Relaxed surfaces of Nb4N3 (I4/mmm)

Miller indices refer to the conventional cell with roughly a = 4.4 Å, c = 8.7 Å. A slab's termination, or an adsorbate's site, needn't be the most stable one. Unless it was free, the lattice is the bulk crystal's, which may come from another functional.

A (100) slab (12 N and 16 Nb atoms), relaxed in RPBE:
28
Lattice="4.4225 0 0 0 8.6955 0 0 0 21.4138" pbc="T T F"
N 0 0 7.152
N 2.211 2.227 7.208
N 2.211 6.469 7.208
Nb 2.211 0 7.405
Nb 0 2.091 7.55
Nb 0 6.605 7.55
Nb 2.211 4.348 7.567
Nb 0 0 9.536
Nb 2.211 2.118 9.51
Nb 2.211 6.577 9.51
Nb 0 4.348 9.629
N 2.211 4.348 9.647
N 0 2.172 9.662
N 0 6.524 9.662
N 0 0 11.767
Nb 2.211 0 11.784
N 2.211 2.176 11.752
N 2.211 6.519 11.752
Nb 0 2.229 11.904
Nb 2.211 4.348 11.878
Nb 0 6.466 11.904
Nb 0 0 13.847
Nb 2.211 2.257 13.864
Nb 2.211 6.439 13.864
Nb 0 4.348 14.009
N 0 2.121 14.206
N 0 6.575 14.206
N 2.211 4.348 14.262

A (100) slab with O added as an adsorbate (24 N, 32 Nb and 1 O atoms), relaxed in RPBE with the first 28 atoms held:
57
Lattice="-8.8451 0 0 -4.4225 -8.6955 0 0 0 21.4138" pbc="T T F"
N -4.423 0 5.902
N 0 0 5.902
N -11.056 -6.469 5.958
N -6.634 -6.469 5.958
N -6.634 -2.227 5.958
N -2.211 -2.227 5.958
Nb -6.634 0 6.155
Nb -2.211 0 6.155
Nb -8.845 -6.605 6.3
Nb -4.423 -6.605 6.3
Nb -6.634 -4.348 6.317
Nb -2.211 -4.348 6.317
Nb -8.845 -2.091 6.3
Nb -4.423 -2.091 6.3
Nb -11.056 -6.577 8.26
Nb -6.634 -6.577 8.26
Nb -6.634 -2.118 8.26
Nb -2.211 -2.118 8.26
Nb -4.423 0 8.286
Nb 0 0 8.286
N -8.845 -6.524 8.412
N -4.423 -6.524 8.412
Nb -8.845 -4.348 8.379
N -6.634 -4.348 8.397
Nb -4.423 -4.348 8.379
N -2.211 -4.348 8.397
N -8.845 -2.172 8.412
N -4.423 -2.172 8.412
N -11.056 -6.507 10.526
N -6.634 -6.534 10.49
N -6.634 -2.189 10.526
N -2.211 -2.162 10.49
Nb -6.634 0 10.508
N -4.422 0 10.541
Nb -2.212 0 10.508
N 0 0 10.541
Nb -6.634 -4.368 10.639
Nb -2.212 -4.328 10.639
Nb -8.847 -6.453 10.66
Nb -4.421 -6.453 10.66
Nb -8.843 -2.242 10.66
Nb -4.425 -2.242 10.66
Nb -6.634 -6.466 12.606
Nb -2.212 -2.231 12.606
Nb -8.66 -0.001 12.629
Nb -4.607 -0.001 12.629
Nb -11.056 -6.588 12.654
Nb -8.844 -4.349 12.746
Nb -4.422 -4.348 12.746
Nb -6.634 -2.109 12.653
N -11.056 -4.403 12.939
N -6.633 -4.294 12.939
N -8.824 -6.547 12.955
N -4.444 -6.547 12.954
N -8.867 -2.15 12.955
N -4.401 -2.15 12.955
O -6.634 0 13.658
